Relaxed point defects in Ni2Sn (P63/mmc)

Each is one defect in a periodic cell, named by the atoms that it adds and removes. Nearby atoms may have rearranged, and its site needn't be the most stable one. Unless it was free, the lattice is the bulk crystal's, which may come from another functional.

One interstitial He atom (HeNi48Sn24), relaxed in r2SCAN with the lattice free:
73
Lattice="-4.2339 -7.319 5.2576 -8.573 0.0678 -5.2466 4.3371 -7.3619 -5.2345" pbc="T T T"
Ni -4.274 -7.311 -7.875
Ni -2.282 -5.992 -6.857
Ni -4.394 -9.801 -6.596
Sn -2.268 -8.564 -6.625
Sn -6.434 -8.47 -6.539
Ni -6.475 -6.024 -6.492
Sn -4.344 -4.82 -6.474
He -0.742 -6.91 -5.621
Ni -6.38 -10.96 -5.255
Ni -4.207 -7.277 -5.252
Ni -2.115 -3.702 -5.269
Ni -2.073 -10.963 -5.229
Ni -6.409 -3.603 -5.243
Ni 0.585 -7.616 -5.01
Sn -6.279 -13.408 -4.077
Ni -4.151 -12.179 -3.995
Sn -4.169 -9.718 -3.961
Ni -2.005 -8.52 -3.967
Ni 0.086 -5.018 -4.015
Ni -8.518 -4.854 -3.992
Sn -8.448 -2.408 -3.968
Ni -6.314 -1.176 -3.976
Sn 0.103 -9.845 -3.881
Sn -8.528 -9.716 -3.915
Ni -6.335 -8.569 -3.944
Sn -6.417 -6.112 -3.891
Sn 2.294 -6.142 -3.862
Sn -2.214 -6.024 -3.877
Ni -4.353 -4.819 -3.859
Sn -4.195 -2.383 -3.917
Ni -8.383 -12.17 -3.826
Ni 2.351 -8.692 -3.848
Ni -2.065 -10.984 -2.61
Ni -6.369 -10.891 -2.64
Ni -8.537 -7.292 -2.648
Ni -4.268 -7.268 -2.612
Ni -0.031 -7.298 -2.581
Ni 2.151 -3.69 -2.624
Ni -6.41 -3.619 -2.612
Ni -2.13 -3.628 -2.624
Sn -4.275 -12.066 -1.403
Ni -10.728 -5.98 -1.411
Sn -8.517 -4.875 -1.363
Sn -0.028 -4.896 -1.368
Sn -2.068 -1.233 -1.369
Ni 0.051 -9.832 -1.276
Ni -8.532 -9.701 -1.28
Ni -4.247 -9.613 -1.335
Sn -10.64 -8.453 -1.335
Sn -6.407 -8.485 -1.331
Sn -2.053 -8.548 -1.332
Ni -2.194 -6.088 -1.288
Ni -6.339 -6.026 -1.257
Sn -4.25 -4.744 -1.254
Ni 0.056 -2.446 -1.345
Ni -4.371 -2.26 -1.291
Ni -2.208 -13.411 -1.244
Sn 0.003 -12.286 -1.238
Ni -8.481 -7.272 -0.054
Ni -2.075 -11.003 0.009
Ni 0.034 -7.361 0.011
Ni -12.752 -7.271 0.002
Ni -4.237 -7.296 0.003
Ni -2.08 -3.677 -0.002
Sn -4.215 -9.862 1.285
Ni -2.116 -8.601 1.285
Ni -6.268 -8.525 1.272
Sn -2.074 -6.142 1.277
Sn -6.374 -6.068 1.357
Ni -4.201 -4.933 1.369
Ni -8.489 -7.258 2.529
Ni -4.219 -7.34 2.616
Ni -2.132 -3.704 2.608
